Relaxed structures: P42/ncm AuI(001) on Pnma MoO3(100)

4 cells of AuI(001) on 5 of MoO3(100), with [010] along [02-1]; the film is strained by +2.0% and −3.6% in the plane and +1.1% along its normal. The learned potential PET-MAD placed the film on the substrate, for up to three pairs of terminations. DFT then relaxed up to 6 Å on each side of the interface, with the rest of the substrate held and the rest of the film rigid, and the same atoms of each slab alone.

The interface (24 Au, 24 I, 30 Mo and 90 O atoms), relaxed in r2SCAN+rVV10:
168
Lattice="-7.3737 3.9015 0 -3.6869 -7.8029 0 0 0 56" pbc="T T F"
O -10.141 -3.789 7.346
O -6.455 -3.789 7.346
O -2.768 -3.789 7.346
O -6.455 0.112 7.346
O -2.768 0.112 7.346
Mo -10.141 -3.619 9.003
Mo -6.454 -3.619 9.003
Mo -2.768 -3.619 9.003
Mo -6.454 0.282 9.003
Mo -2.768 0.282 9.003
O -6.456 -5.787 9.219
O -2.769 -5.787 9.219
O -6.456 -1.886 9.219
O -2.769 -1.886 9.219
O -6.456 2.015 9.219
O -8.299 -3.917 9.544
O -4.612 -3.917 9.544
O -8.299 -0.015 9.544
O -4.612 -0.015 9.544
O -0.925 -0.015 9.544
O -10.143 -3.9 11.381
O -6.456 -3.9 11.381
O -2.77 -3.9 11.381
O -6.456 0.001 11.381
O -2.77 0.001 11.381
O -4.614 -5.923 11.68
O -8.301 -2.022 11.68
O -4.614 -2.022 11.68
O -8.3 1.88 11.68
O -4.614 1.88 11.68
Mo -8.297 -4.194 11.908
Mo -4.61 -4.194 11.908
Mo -8.297 -0.292 11.908
Mo -4.61 -0.292 11.908
Mo -0.923 -0.292 11.908
O -8.296 -4.035 13.573
O -4.609 -4.035 13.573
O -8.296 -0.134 13.573
O -4.609 -0.134 13.573
O -0.922 -0.134 13.573
O -6.452 -5.986 14.168
O -10.139 -2.085 14.168
O -6.452 -2.085 14.168
O -2.765 -2.085 14.168
O -6.452 1.817 14.168
Mo -6.452 -6.152 15.834
Mo -10.139 -2.25 15.834
Mo -6.452 -2.25 15.834
Mo -2.765 -2.25 15.834
Mo -6.452 1.651 15.834
O -10.139 -3.984 16.056
O -6.452 -3.984 16.056
O -2.765 -3.984 16.056
O -6.452 -0.082 16.056
O -2.765 -0.082 16.056
O -4.609 -5.853 16.364
O -8.296 -1.951 16.364
O -4.609 -1.951 16.364
O -0.922 -1.951 16.364
O -4.609 1.95 16.364
O -6.452 -5.852 18.185
O -2.765 -5.852 18.185
O -6.452 -1.95 18.185
O -2.765 -1.95 18.185
O -6.452 1.951 18.185
O -8.296 -3.819 18.493
O -4.609 -3.819 18.493
O -8.296 0.082 18.493
O -4.609 0.082 18.493
O -0.922 0.082 18.493
Mo -4.609 -5.553 18.715
Mo -8.296 -1.651 18.715
Mo -4.609 -1.651 18.715
Mo -0.922 -1.651 18.715
Mo -4.609 2.25 18.715
O -4.609 -5.718 20.381
O -8.296 -1.817 20.381
O -4.609 -1.817 20.381
O -0.922 -1.817 20.381
O -4.609 2.085 20.381
O -10.139 -3.767 20.976
O -6.452 -3.767 20.976
O -2.765 -3.767 20.976
O -6.452 0.134 20.976
O -2.765 0.134 20.976
Mo -10.134 -3.603 22.638
Mo -6.45 -3.602 22.637
Mo -2.764 -3.604 22.638
Mo -6.455 0.298 22.638
Mo -2.77 0.299 22.637
O -6.455 -5.774 22.863
O -2.764 -5.774 22.863
O -6.454 -1.872 22.865
O -2.764 -1.874 22.863
O -6.455 2.028 22.865
O -8.293 -3.898 23.17
O -4.608 -3.895 23.172
O -8.296 0.002 23.176
O -4.612 0.004 23.169
O -0.92 0.006 23.173
O -10.135 -3.912 24.985
O -6.458 -3.907 24.992
O -2.768 -3.909 25.006
O -6.454 -0.011 25.007
O -2.771 -0.013 24.983
O -4.614 -5.922 25.292
O -8.299 -2.024 25.328
O -4.613 -2.03 25.313
O -8.297 1.873 25.319
O -4.61 1.873 25.333
Mo -8.295 -4.185 25.535
Mo -4.613 -4.185 25.527
Mo -8.298 -0.282 25.543
Mo -4.611 -0.289 25.533
Mo -0.92 -0.283 25.501
O -8.298 -4.016 27.199
O -4.638 -4.041 27.194
O -8.297 -0.123 27.208
O -4.593 -0.141 27.199
O -0.918 -0.089 27.162
I -3.014 -4.209 30.099
I -6.703 -2.264 30.051
I -4.902 1.663 30.103
I -1.228 -0.297 30.184
Au -8.095 -2.741 32.237
Au -7.195 -5.657 32.275
Au -4.418 -4.691 32.265
Au -10.869 -3.718 32.33
Au -5.35 -1.769 32.252
Au -2.598 -0.798 32.348
Au -9.015 0.172 32.28
Au -6.264 1.157 32.287
I -5.79 -5.204 34.455
I -9.429 -3.207 34.466
I -4.026 -1.31 34.49
I -7.653 0.687 34.475
I -3.038 -4.213 37.233
I -6.724 -2.262 37.233
I -1.194 -0.311 37.233
I -4.881 1.639 37.233
Au -5.336 -6.647 39.371
Au -9.023 -4.696 39.371
Au -6.257 -3.719 39.373
Au -3.493 -2.745 39.371
Au -9.944 -1.768 39.373
Au -7.18 -0.795 39.371
Au -4.414 0.182 39.373
Au -8.101 2.133 39.373
I -5.803 -5.186 41.51
I -9.49 -3.235 41.51
I -3.96 -1.284 41.51
I -7.647 0.666 41.51
I -3.034 -4.199 44.264
I -6.721 -2.248 44.264
I -1.191 -0.297 44.264
I -4.878 1.653 44.264
Au -7.182 -5.667 46.466
Au -4.421 -4.694 46.459
Au -10.868 -3.716 46.466
Au -8.108 -2.743 46.459
Au -5.338 -1.765 46.466
Au -2.578 -0.793 46.459
Au -9.025 0.186 46.466
Au -6.265 1.158 46.459
I -5.798 -5.18 48.663
I -9.485 -3.229 48.663
I -3.955 -1.278 48.663
I -7.641 0.672 48.663

The strained slab of P42/ncm AuI(001) alone (24 Au and 24 I atoms), relaxed in r2SCAN+rVV10:
48
Lattice="-7.3737 3.9015 0 -3.6869 -7.8029 0 0 0 32" pbc="T T F"
I -3.033 -4.215 6.726
I -6.72 -2.265 6.726
I -1.189 -0.314 6.726
I -4.876 1.637 6.726
Au -7.183 -5.68 8.915
Au -4.415 -4.703 8.914
Au -10.87 -3.729 8.915
Au -8.102 -2.752 8.914
Au -5.34 -1.779 8.915
Au -2.572 -0.802 8.914
Au -9.027 0.172 8.915
Au -6.259 1.149 8.914
I -5.798 -5.19 11.098
I -9.485 -3.24 11.098
I -3.955 -1.289 11.098
I -7.642 0.662 11.098
I -3.035 -4.217 13.854
I -6.722 -2.266 13.854
I -1.192 -0.315 13.854
I -4.878 1.636 13.854
Au -5.334 -6.651 15.992
Au -9.02 -4.7 15.992
Au -6.255 -3.723 15.994
Au -3.49 -2.749 15.992
Au -9.941 -1.772 15.994
Au -7.177 -0.798 15.992
Au -4.411 0.179 15.994
Au -8.098 2.13 15.994
I -5.801 -5.19 18.13
I -9.488 -3.239 18.13
I -3.957 -1.288 18.13
I -7.644 0.662 18.13
I -3.032 -4.203 20.885
I -6.718 -2.252 20.885
I -1.188 -0.301 20.885
I -4.875 1.65 20.885
Au -7.179 -5.67 23.087
Au -4.419 -4.698 23.079
Au -10.866 -3.72 23.087
Au -8.105 -2.747 23.079
Au -5.335 -1.769 23.087
Au -2.575 -0.796 23.079
Au -9.022 0.182 23.087
Au -6.262 1.155 23.079
I -5.795 -5.184 25.284
I -9.482 -3.233 25.284
I -3.952 -1.282 25.284
I -7.639 0.669 25.284
